Relaxed structures from a DFT study of a vacancy of Al in Al2O3 (R-3c)

They can include metastable forms and reference structures, such as a clean host or a free molecule. Learned potentials proposed many of the starting structures, and made any amorphous part.

A periodic cell (Al75O114, charge +1, net moment 2 μB), relaxed in HSE06:
189
Lattice="4.7596 10.9917 -4.3321 7.1393 -9.6178 -4.3321 -11.8989 -1.374 -4.3321" pbc="T T T"
Al -0.005 -0.019 -11.075
Al -0.013 -2.753 -10.579
Al -2.373 1.349 -10.566
Al 2.382 1.375 -10.601
O -3.116 -5.411 -9.758
O -0.914 -4.176 -9.815
O -3.125 -2.904 -9.796
O 1.654 -2.871 -9.758
O 4.039 -1.264 -9.754
O 1.48 -0.009 -9.764
O 6.223 0.005 -9.758
O 4.032 1.265 -9.75
O -0.733 -1.252 -9.714
O -3.243 -0.016 -9.695
O -0.731 1.237 -9.69
O -3.094 2.858 -9.743
O 1.657 2.858 -9.747
O -0.912 4.122 -9.745
O -3.096 5.387 -9.749
Al -4.767 -5.494 -8.91
Al 0.002 -5.501 -8.921
Al 2.406 -1.396 -8.916
Al 7.14 -1.373 -8.912
Al -4.739 2.742 -8.902
Al 0.01 2.749 -8.901
Al 4.758 2.757 -8.9
Al -2.388 6.87 -8.901
Al -2.421 -1.507 -8.807
Al -2.387 -4.181 -8.463
Al 0.108 -0.008 -8.455
Al -4.755 -8.246 -8.415
Al 2.369 -4.126 -8.422
Al -4.738 -0.004 -8.426
Al 4.765 0.007 -8.418
Al 9.522 0.002 -8.427
Al -2.371 4.119 -8.426
Al 2.384 4.113 -8.425
Al -4.763 8.236 -8.435
O -1.625 -2.755 -7.746
O -3.871 -1.364 -7.671
O -3.844 -9.628 -7.579
O -6.398 -8.37 -7.568
O -1.659 -8.362 -7.581
O -4.029 -6.761 -7.577
O 0.725 -6.755 -7.581
O -6.223 -5.495 -7.58
O -1.455 -5.518 -7.584
O 3.299 -5.492 -7.574
O -4.039 -4.241 -7.6
O 0.718 -4.232 -7.587
O 5.488 -4.227 -7.578
O -6.413 -2.634 -7.59
O 3.111 -2.648 -7.579
O 7.868 -2.64 -7.606
O 0.971 -1.396 -7.625
O 5.684 -1.375 -7.595
O 10.446 -1.372 -7.599
O -6.413 -0.114 -7.59
O 3.117 -0.111 -7.586
O 7.874 -0.111 -7.597
O -3.979 1.474 -7.563
O 0.759 1.501 -7.585
O 5.495 1.491 -7.584
O 10.255 1.481 -7.582
O -6.201 2.731 -7.578
O -1.447 2.736 -7.577
O 8.072 2.736 -7.567
O 3.313 2.756 -7.582
O -4.02 4.003 -7.577
O 0.732 4.021 -7.578
O 5.498 4.007 -7.568
O -6.403 5.606 -7.599
O -1.648 5.613 -7.589
O 3.121 5.615 -7.58
O -3.84 6.865 -7.59
O 0.931 6.877 -7.557
O -6.413 8.126 -7.589
O -1.666 8.135 -7.581
O -4.036 9.724 -7.595
O -1.352 -0.203 -7.22
Al -0.107 -2.714 -6.852
Al 9.519 -2.754 -6.76
Al -4.712 -2.671 -6.823
Al -7.126 -6.88 -6.739
Al -2.377 -6.876 -6.738
Al 2.36 -6.849 -6.719
Al 4.757 -2.739 -6.743
Al -7.142 1.357 -6.741
Al -2.338 1.403 -6.682
Al 2.399 1.381 -6.743
Al 7.149 1.359 -6.734
Al -4.763 5.492 -6.743
Al -0.004 5.506 -6.733
Al 4.764 5.463 -6.708
Al -2.393 9.621 -6.73
Al -4.747 -5.492 -6.275
Al -0.008 -5.465 -6.278
Al -7.137 -1.384 -6.27
Al 2.361 -1.373 -6.269
Al 7.136 -1.38 -6.272
Al -9.517 2.738 -6.261
Al -4.774 2.742 -6.263
Al 4.78 2.738 -6.253
Al 0.025 2.787 -6.255
Al -2.383 6.864 -6.257
Al 2.377 -9.594 -6.228
Al 4.755 -5.487 -6.237
Al 2.369 6.859 -6.235
Al 7.156 6.855 -6.25
O -0.936 -0.972 -6.032
O 6.4 0.114 -5.456
O 4.039 -9.726 -5.425
O 1.646 -8.116 -5.396
O 6.402 -8.137 -5.429
O 3.831 -6.86 -5.394
O -0.917 -6.847 -5.409
O -3.101 -5.613 -5.409
O 1.635 -5.584 -5.414
O 6.407 -5.609 -5.402
O -5.447 -4.003 -5.415
O 4.017 -4.003 -5.417
O -0.755 -3.906 -5.423
O -3.435 -2.931 -5.405
O -8.063 -2.758 -5.428
O 6.204 -2.75 -5.424
O 1.355 -2.692 -5.407
O -10.259 -1.499 -5.446
O -5.486 -1.484 -5.417
O 4.015 -1.487 -5.421
O -7.871 0.101 -5.418
O 1.64 0.13 -5.433
O -3.201 0.325 -5.354
O -10.445 1.363 -5.416
O -5.691 1.371 -5.408
O 3.84 1.375 -5.419
O -0.937 1.499 -5.362
O -7.869 2.623 -5.419
O -3.138 2.628 -5.391
O 1.663 2.645 -5.414
O 6.436 2.63 -5.408
O -5.485 4.227 -5.419
O 4.044 4.227 -5.411
O -0.737 4.252 -5.415
O -3.302 5.492 -5.417
O 1.458 5.488 -5.415
O 6.227 5.488 -5.403
O -0.729 6.764 -5.425
O 4.031 6.761 -5.433
O 1.656 8.363 -5.438
O 6.4 8.356 -5.446
O 3.838 9.617 -5.447
Al 4.763 -8.241 -4.558
Al 2.386 -4.119 -4.584
Al -9.523 -0.014 -4.584
Al 4.767 -0.001 -4.588
Al -0.02 0.109 -4.628
Al 2.388 4.122 -4.568
Al -2.378 4.152 -4.55
Al 4.758 8.241 -4.573
Al -2.355 -4.167 -4.538
Al -4.846 -0.009 -4.528
Al 2.387 -6.874 -4.071
Al -4.799 -2.744 -4.055
Al 4.759 -2.743 -4.095
Al -7.161 1.387 -4.09
Al 2.387 1.377 -4.096
Al 0.001 5.496 -4.09
Al 4.772 5.488 -4.079
Al 0.057 -2.858 -4.008
Al -2.391 1.434 -3.992
O 3.086 -2.861 -3.27
O -1.646 -2.82 -3.325
O -4.022 -1.252 -3.289
O 0.667 -1.265 -3.339
O -1.474 -0.002 -3.309
O 3.291 -0.006 -3.261
O 0.721 1.264 -3.257
O 0.92 4.117 -3.25
O 3.109 5.372 -3.267
O 3.119 -5.386 -3.244
O 0.943 -4.174 -3.231
O -6.232 0.006 -3.238
O -4.05 1.277 -3.201
O -1.656 2.891 -3.215
O 3.108 2.854 -3.248
Al -2.381 -1.369 -2.421
Al 2.368 -1.373 -2.431
Al 0.006 2.759 -2.392
Al -0.011 0.005 -1.947

A periodic cell (Al75O114, net moment 3 μB), relaxed in HSE06:
189
Lattice="4.7596 10.9917 -4.3321 7.1393 -9.6178 -4.3321 -11.8989 -1.374 -4.3321" pbc="T T T"
Al -0.013 -0.022 -11.095
Al -0.016 -2.748 -10.583
Al -2.395 1.368 -10.592
Al 2.382 1.378 -10.599
O -3.115 -5.393 -9.754
O -0.919 -4.152 -9.787
O -3.116 -2.88 -9.784
O -0.724 -1.252 -9.76
O -3.294 0.003 -9.757
O 1.479 -0.008 -9.763
O 6.218 0.005 -9.758
O 1.646 -2.858 -9.75
O 4.035 -1.259 -9.749
O -0.739 1.257 -9.728
O 4.029 1.266 -9.749
O -3.106 2.866 -9.748
O 1.647 2.855 -9.748
O -0.918 4.127 -9.745
O -3.098 5.392 -9.748
Al -4.761 -5.488 -8.91
Al -0.005 -5.501 -8.914
Al 2.4 -1.39 -8.911
Al 7.135 -1.371 -8.91
Al -4.757 2.752 -8.9
Al -0.006 2.757 -8.892
Al 4.763 2.751 -8.907
Al -2.381 6.87 -8.898
Al -2.427 -1.429 -8.815
Al 0.097 -0.005 -8.488
Al -4.76 -8.242 -8.419
Al -2.378 -4.127 -8.445
Al 2.371 -4.125 -8.423
Al -4.764 0.013 -8.441
Al 4.761 0.007 -8.424
Al 9.515 -0.001 -8.43
Al -2.379 4.114 -8.414
Al 2.377 4.102 -8.426
Al -4.756 8.246 -8.424
O -1.622 -2.67 -7.695
O -3.907 -1.362 -7.714
O -1.617 0.027 -7.735
O -3.845 -9.621 -7.573
O -6.407 -8.358 -7.573
O -1.649 -8.358 -7.583
O -4.03 -6.755 -7.58
O 0.727 -6.756 -7.58
O -6.217 -5.49 -7.579
O -1.459 -5.502 -7.587
O 3.297 -5.485 -7.571
O -4.031 -4.227 -7.592
O 0.723 -4.237 -7.585
O 5.484 -4.23 -7.579
O -6.414 -2.63 -7.59
O 3.098 -2.634 -7.58
O 7.862 -2.636 -7.596
O 0.913 -1.372 -7.585
O 5.675 -1.376 -7.594
O 10.441 -1.373 -7.595
O -6.422 -0.102 -7.593
O 3.104 -0.11 -7.584
O 7.864 -0.11 -7.599
O -4.037 1.504 -7.584
O 0.747 1.486 -7.596
O 5.486 1.496 -7.592
O 10.245 1.489 -7.595
O -1.464 2.738 -7.567
O 8.06 2.749 -7.586
O -6.221 2.756 -7.581
O 3.305 2.75 -7.582
O -4.035 4.025 -7.587
O 0.727 4.009 -7.579
O 5.488 4.016 -7.58
O -6.411 5.612 -7.59
O -1.651 5.611 -7.583
O 3.112 5.599 -7.576
O -3.837 6.874 -7.581
O 0.925 6.866 -7.557
O -6.408 8.129 -7.593
O -1.663 8.133 -7.578
O -4.029 9.732 -7.583
Al -0.093 -2.759 -6.811
Al -4.708 -2.652 -6.82
Al -7.133 -6.869 -6.734
Al -2.376 -6.871 -6.745
Al 2.375 -6.861 -6.733
Al 4.754 -2.74 -6.74
Al 9.512 -2.745 -6.749
Al -7.136 1.377 -6.739
Al -2.433 1.353 -6.655
Al 2.383 1.383 -6.736
Al 7.139 1.369 -6.744
Al -4.765 5.502 -6.74
Al -0.004 5.493 -6.731
Al 4.764 5.489 -6.726
Al -2.38 9.63 -6.738
Al 2.376 -9.604 -6.274
Al -4.749 -5.485 -6.271
Al -0.001 -5.492 -6.267
Al 4.754 -5.492 -6.256
Al -7.125 -1.371 -6.265
Al 2.367 -1.363 -6.265
Al 7.136 -1.368 -6.265
Al -9.52 2.748 -6.258
Al -0.009 2.749 -6.26
Al -4.762 2.758 -6.256
Al 4.764 2.75 -6.26
Al -2.383 6.87 -6.253
Al 2.366 6.867 -6.239
Al 7.148 6.871 -6.249
O 6.376 0.123 -5.471
O 4.033 -9.728 -5.428
O 1.647 -8.122 -5.411
O 6.411 -8.131 -5.414
O -0.923 -6.868 -5.415
O 3.835 -6.859 -5.404
O -3.103 -5.619 -5.41
O 1.646 -5.595 -5.412
O 6.405 -5.605 -5.411
O -5.448 -4.002 -5.41
O -0.736 -3.999 -5.421
O 4.021 -4.002 -5.415
O -3.416 -2.93 -5.399
O -8.051 -2.749 -5.418
O 1.425 -2.716 -5.414
O 6.208 -2.744 -5.421
O -10.241 -1.483 -5.407
O -5.471 -1.486 -5.428
O -0.533 -1.469 -5.407
O 4.018 -1.483 -5.42
O -7.865 0.109 -5.418
O 1.653 0.124 -5.408
O -3.113 0.23 -5.375
O -10.444 1.375 -5.41
O -5.689 1.384 -5.417
O -0.907 1.384 -5.418
O 3.834 1.381 -5.419
O -7.872 2.632 -5.417
O 1.65 2.641 -5.417
O 6.411 2.646 -5.421
O -3.116 2.694 -5.412
O -5.491 4.24 -5.416
O -0.729 4.241 -5.413
O 4.032 4.236 -5.416
O -3.307 5.51 -5.41
O 1.456 5.492 -5.412
O 6.217 5.501 -5.414
O -0.732 6.76 -5.419
O 4.028 6.764 -5.427
O 1.652 8.36 -5.425
O 6.417 8.357 -5.415
O 3.837 9.613 -5.422
Al 4.756 -8.242 -4.576
Al 2.383 -4.124 -4.564
Al -9.511 0.004 -4.575
Al -4.717 0.002 -4.62
Al 4.762 0.003 -4.583
Al -2.382 4.137 -4.568
Al 2.378 4.123 -4.571
Al 4.762 8.243 -4.57
Al -2.337 -4.183 -4.534
Al 0.022 0.084 -4.522
Al 2.38 -6.868 -4.088
Al 0.023 -2.763 -4.054
Al -4.791 -2.738 -4.052
Al 4.761 -2.74 -4.092
Al -7.125 1.368 -4.095
Al -2.409 1.373 -4.083
Al 2.4 1.385 -4.089
Al -0.003 5.496 -4.089
Al 4.757 5.497 -4.086
O 3.105 -2.858 -3.253
O -1.657 -2.847 -3.292
O -4.019 -1.266 -3.266
O -6.212 -0.005 -3.254
O -1.436 0.001 -3.253
O 3.101 5.384 -3.261
O 3.11 -5.38 -3.244
O 0.926 -4.127 -3.244
O 0.738 -1.257 -3.225
O 3.303 0.003 -3.25
O -4.041 1.276 -3.216
O 0.745 1.277 -3.236
O -1.655 2.86 -3.245
O 3.11 2.866 -3.248
O 0.918 4.121 -3.247
Al -2.379 -1.365 -2.42
Al 2.392 -1.368 -2.402
Al -0.006 2.756 -2.4
Al 0.006 -0.004 -1.905

A periodic cell (Al75O114, charge +1, net moment 4 μB), relaxed in HSE06:
189
Lattice="4.7596 10.9917 -4.3321 7.1393 -9.6178 -4.3321 -11.8989 -1.374 -4.3321" pbc="T T T"
O -1.546 0.309 -11.895
Al 0.082 -0.005 -11.033
Al 2.399 1.389 -10.591
Al 0.031 -2.755 -10.548
Al -2.39 1.406 -10.546
O -3.097 -2.852 -9.787
O -0.743 -1.26 -9.794
O -3.3 -0.015 -9.791
O 6.209 -0.011 -9.752
O -3.115 -5.398 -9.741
O -0.927 -4.129 -9.724
O 1.663 -2.856 -9.741
O 4.034 -1.262 -9.742
O 1.471 0.005 -9.739
O -0.721 1.264 -9.72
O 4.037 1.268 -9.746
O -3.118 2.871 -9.739
O 1.654 2.866 -9.746
O -0.926 4.119 -9.749
O -3.105 5.386 -9.745
Al -4.762 -5.519 -8.888
Al 0.004 -5.505 -8.899
Al -2.376 -1.371 -8.908
Al 2.392 -1.37 -8.892
Al 7.095 -1.4 -8.912
Al -4.772 2.76 -8.893
Al 0.004 2.757 -8.898
Al 4.766 2.762 -8.91
Al -2.374 6.873 -8.907
Al -4.759 -8.266 -8.436
Al -2.365 -4.129 -8.398
Al 2.385 -4.124 -8.414
Al -4.771 -0.004 -8.402
Al 0.003 0.019 -8.404
Al 4.747 0.029 -8.438
Al -2.382 4.129 -8.415
Al 2.381 4.119 -8.431
Al -4.758 8.241 -8.432
O -3.82 -9.618 -7.574
O -6.396 -8.398 -7.575
O -1.646 -8.356 -7.579
O -4.032 -6.766 -7.578
O 0.727 -6.755 -7.587
O -6.214 -5.506 -7.577
O -1.458 -5.5 -7.573
O 3.305 -5.493 -7.581
O -4.028 -4.233 -7.59
O 0.733 -4.233 -7.585
O 5.493 -4.226 -7.576
O -6.407 -2.641 -7.579
O -1.647 -2.63 -7.594
O 3.119 -2.631 -7.58
O 7.873 -2.622 -7.598
O -3.832 -1.378 -7.597
O 0.922 -1.371 -7.594
O 5.699 -1.34 -7.577
O -6.413 -0.11 -7.575
O -1.654 -0.11 -7.597
O 3.113 -0.108 -7.581
O 7.644 -0.126 -7.567
O -4.03 1.487 -7.594
O 0.735 1.496 -7.577
O 5.48 1.497 -7.576
O 8.066 2.739 -7.584
O -6.222 2.757 -7.584
O -1.458 2.756 -7.582
O 3.303 2.753 -7.58
O -4.042 4.019 -7.583
O 0.729 4.019 -7.583
O 5.5 4.008 -7.582
O -6.458 5.621 -7.582
O -1.651 5.609 -7.578
O 3.131 5.594 -7.597
O -3.844 6.867 -7.579
O -6.419 8.131 -7.587
O -1.651 8.127 -7.583
O -4.03 9.725 -7.578
O 0.919 6.888 -7.549
Al -7.143 -6.865 -6.728
Al -2.378 -6.872 -6.74
Al 2.38 -6.875 -6.749
Al 4.749 -2.767 -6.718
Al 9.474 -2.821 -6.692
Al -4.757 -2.748 -6.739
Al 0.008 -2.746 -6.738
Al -7.138 1.377 -6.737
Al -2.379 1.38 -6.74
Al 2.381 1.377 -6.734
Al 7.104 1.451 -6.703
Al -4.754 5.497 -6.728
Al -0.01 5.484 -6.725
Al 4.795 5.491 -6.75
Al -2.378 9.613 -6.749
Al 2.372 -9.619 -6.279
Al 0.008 -5.497 -6.258
Al 4.759 -5.508 -6.254
Al -7.138 -1.373 -6.252
Al -2.375 -1.368 -6.258
Al 2.383 -1.369 -6.25
Al -9.52 2.718 -6.253
Al -4.762 2.75 -6.253
Al 0.002 2.747 -6.254
Al 4.738 2.758 -6.257
Al 2.443 6.78 -6.323
Al -2.39 6.869 -6.263
Al 7.146 6.878 -6.258
Al -4.756 -5.498 -6.249
Al 7.121 -1.394 -6.186
O 1.541 8.242 -5.587
O 3.981 -9.705 -5.511
O 1.644 -8.127 -5.426
O 6.405 -8.141 -5.425
O -0.923 -6.866 -5.417
O 3.835 -6.878 -5.42
O -3.109 -5.594 -5.405
O 1.656 -5.607 -5.417
O 6.407 -5.618 -5.408
O -5.478 -4.012 -5.409
O -0.717 -4.007 -5.429
O 4.035 -4.015 -5.412
O 6.217 -2.763 -5.407
O -8.055 -2.749 -5.415
O -3.301 -2.748 -5.429
O 1.465 -2.748 -5.425
O -10.238 -1.487 -5.42
O -5.483 -1.484 -5.422
O -0.724 -1.485 -5.431
O 4.041 -1.489 -5.418
O -7.867 0.111 -5.414
O -3.109 0.116 -5.435
O 1.655 0.118 -5.425
O 6.405 0.118 -5.389
O -10.445 1.362 -5.412
O -5.686 1.375 -5.426
O -0.922 1.378 -5.429
O 3.837 1.378 -5.413
O -7.872 2.633 -5.414
O -3.108 2.643 -5.427
O 1.652 2.637 -5.415
O 6.401 2.647 -5.408
O -5.491 4.241 -5.421
O -0.728 4.234 -5.411
O 4.028 4.244 -5.417
O -3.303 5.496 -5.413
O 1.463 5.482 -5.423
O 6.216 5.506 -5.414
O -0.742 6.746 -5.409
O 4.031 6.765 -5.42
O 6.42 8.359 -5.419
Al 4.708 -8.336 -4.653
Al 4.735 8.329 -4.65
Al -2.356 -4.097 -4.601
Al 2.379 -4.122 -4.576
Al -9.512 -0.008 -4.574
Al -4.752 0.005 -4.58
Al -0.002 0.003 -4.581
Al 4.75 0.003 -4.562
Al -2.383 4.119 -4.572
Al 2.376 4.112 -4.57
Al 2.394 -6.872 -4.105
Al 4.758 -2.752 -4.077
Al -4.757 -2.727 -4.097
Al 0.001 -2.735 -4.087
Al -7.137 1.371 -4.093
Al -2.381 1.372 -4.098
Al 2.378 1.372 -4.092
Al 0 5.482 -4.088
Al 4.744 5.501 -4.102
O 0.931 -4.119 -3.253
O -1.652 -2.872 -3.265
O -4.024 -1.268 -3.258
O 0.76 -1.253 -3.288
O -6.22 -0.005 -3.255
O -1.445 0.014 -3.28
O 3.31 0 -3.253
O -4.048 1.28 -3.292
O 0.736 1.267 -3.255
O -1.654 2.864 -3.254
O 3.118 -5.389 -3.248
O 3.114 -2.863 -3.249
O 3.109 2.857 -3.248
O 0.92 4.119 -3.242
O 3.1 5.373 -3.245
O 3.403 8.059 -3.24
Al 2.384 -1.371 -2.415
Al -0.008 2.736 -2.411
Al -2.349 -1.315 -2.324
Al 0.01 -0.004 -1.945
O -0.878 -1.387 -1.195

A periodic cell (Al75O114, charge -1, net moment 2 μB), relaxed in HSE06:
189
Lattice="4.7596 10.9917 -4.3321 7.1393 -9.6178 -4.3321 -11.8989 -1.374 -4.3321" pbc="T T T"
O -1.551 0.304 -11.893
Al 0.075 -0.007 -11.033
Al 2.402 1.383 -10.591
Al 0.031 -2.756 -10.55
Al -2.406 1.401 -10.547
O -3.1 -2.878 -9.754
O -0.741 -1.26 -9.786
O -3.292 0.001 -9.755
O -3.11 -5.407 -9.736
O -0.919 -4.131 -9.723
O 1.663 -2.856 -9.738
O 4.028 -1.265 -9.749
O 1.468 0.003 -9.739
O 6.212 0.002 -9.75
O -0.723 1.265 -9.723
O 4.032 1.26 -9.747
O -3.117 2.875 -9.738
O 1.652 2.857 -9.749
O -0.926 4.121 -9.75
O -3.108 5.387 -9.744
Al -4.767 -5.5 -8.903
Al 0 -5.504 -8.898
Al -2.391 -1.381 -8.918
Al 2.397 -1.368 -8.888
Al 7.299 -1.285 -8.893
Al 4.762 2.741 -8.905
Al -4.775 2.75 -8.9
Al 0.004 2.755 -8.898
Al -2.373 6.877 -8.898
Al -4.765 -8.259 -8.44
Al -2.376 -4.122 -8.409
Al 2.382 -4.125 -8.414
Al -4.772 -0.002 -8.439
Al -0.005 0.013 -8.404
Al 4.794 -0.023 -8.417
Al -2.382 4.131 -8.415
Al 2.383 4.123 -8.426
Al -4.76 8.24 -8.431
O -3.825 -9.618 -7.577
O -6.398 -8.388 -7.573
O -1.651 -8.354 -7.583
O -4.038 -6.768 -7.584
O 0.722 -6.754 -7.587
O -6.221 -5.506 -7.582
O -1.461 -5.5 -7.578
O 3.297 -5.495 -7.583
O -4.033 -4.239 -7.583
O 0.729 -4.235 -7.583
O 5.483 -4.244 -7.58
O 7.872 -2.656 -7.573
O -6.416 -2.64 -7.575
O -1.647 -2.632 -7.591
O 3.098 -2.64 -7.575
O -3.837 -1.375 -7.593
O 0.916 -1.373 -7.592
O 5.637 -1.401 -7.562
O -6.416 -0.105 -7.576
O -1.654 -0.112 -7.59
O 3.112 -0.114 -7.582
O -4.035 1.49 -7.589
O 0.733 1.489 -7.578
O 5.478 1.493 -7.58
O 3.3 2.749 -7.583
O 8.07 2.745 -7.584
O -6.224 2.759 -7.583
O -1.462 2.751 -7.585
O -4.04 4.02 -7.581
O 0.726 4.006 -7.588
O 5.493 4.013 -7.581
O -6.445 5.617 -7.575
O -1.653 5.608 -7.578
O 3.116 5.596 -7.591
O 0.916 6.833 -7.637
O -3.841 6.87 -7.58
O -6.412 8.132 -7.577
O -1.649 8.128 -7.583
O -4.029 9.726 -7.579
O 7.764 -0.146 -7.525
Al 7.159 1.34 -6.781
Al -7.144 -6.864 -6.73
Al -2.385 -6.871 -6.74
Al 2.376 -6.875 -6.745
Al 4.757 -2.755 -6.738
Al 9.46 -2.804 -6.697
Al -4.763 -2.746 -6.736
Al 0.001 -2.749 -6.733
Al -7.138 1.376 -6.741
Al -2.384 1.377 -6.736
Al 2.387 1.374 -6.74
Al -4.746 5.503 -6.728
Al 0.006 5.506 -6.738
Al 4.76 5.499 -6.744
Al -2.37 9.614 -6.731
Al 2.375 -9.621 -6.282
Al -4.758 -5.494 -6.256
Al -0.002 -5.499 -6.254
Al 4.755 -5.5 -6.259
Al -7.138 -1.373 -6.257
Al -2.382 -1.373 -6.26
Al 7.115 -1.347 -6.284
Al -9.522 2.726 -6.264
Al -4.762 2.747 -6.256
Al 4.771 2.744 -6.261
Al 0 2.752 -6.256
Al 2.38 6.868 -6.286
Al 7.138 6.876 -6.256
Al 2.379 -1.373 -6.249
Al -2.351 6.877 -6.237
O 3.982 -9.652 -5.538
O 1.633 8.275 -5.529
O 1.639 -8.122 -5.427
O 6.407 -8.126 -5.423
O -0.922 -6.876 -5.418
O 3.83 -6.864 -5.418
O -3.103 -5.613 -5.427
O 1.648 -5.604 -5.416
O 6.405 -5.61 -5.414
O -5.493 -4.011 -5.424
O -0.728 -4.013 -5.428
O 4.027 -4.013 -5.415
O 1.456 -2.751 -5.424
O -8.059 -2.747 -5.414
O -3.304 -2.749 -5.436
O 6.215 -2.75 -5.408
O -10.234 -1.48 -5.424
O -5.491 -1.485 -5.425
O -0.726 -1.486 -5.435
O 4.018 -1.49 -5.399
O -7.87 0.113 -5.416
O -3.11 0.116 -5.435
O 1.649 0.118 -5.426
O 6.393 0.118 -5.377
O -10.443 1.367 -5.415
O -5.689 1.374 -5.426
O -0.922 1.378 -5.428
O 3.835 1.376 -5.415
O -7.872 2.633 -5.416
O -3.109 2.642 -5.429
O 1.652 2.636 -5.418
O 6.416 2.641 -5.417
O -5.49 4.239 -5.418
O -0.732 4.232 -5.419
O 4.032 4.232 -5.415
O -3.3 5.498 -5.412
O 1.462 5.477 -5.433
O 6.218 5.502 -5.412
O -0.711 6.765 -5.409
O 4.039 6.756 -5.424
O 6.417 8.359 -5.417
Al 4.704 -8.328 -4.649
Al -2.377 -4.111 -4.574
Al 2.374 -4.12 -4.573
Al -9.515 -0.007 -4.576
Al -4.753 -0.007 -4.573
Al -0.012 -0.002 -4.575
Al 4.754 -0.001 -4.566
Al -2.377 4.115 -4.573
Al 2.372 4.123 -4.58
Al 4.713 8.326 -4.649
Al 2.385 -6.877 -4.097
Al -4.741 -2.739 -4.078
Al -0.015 -2.737 -4.082
Al 4.76 -2.747 -4.094
Al -7.138 1.371 -4.096
Al -2.384 1.352 -4.082
Al 2.378 1.374 -4.098
Al -0.008 5.521 -4.107
Al 4.744 5.507 -4.106
O 0.928 -4.12 -3.252
O -1.648 -2.871 -3.271
O -4.041 -1.253 -3.271
O 0.767 -1.253 -3.297
O -6.232 0.002 -3.256
O -1.443 0.003 -3.271
O 3.305 0.004 -3.25
O -4.061 1.292 -3.304
O 0.736 1.273 -3.257
O -1.659 2.856 -3.254
O 3.107 2.858 -3.25
O 0.915 4.122 -3.252
O 3.113 -5.389 -3.247
O 3.113 -2.865 -3.247
O 3.101 5.374 -3.243
O 3.413 8.059 -3.231
Al 2.381 -1.371 -2.414
Al -0.009 2.747 -2.416
Al -2.379 -1.375 -2.208
Al 0.002 0.005 -1.953
O -0.833 -1.355 -1.181
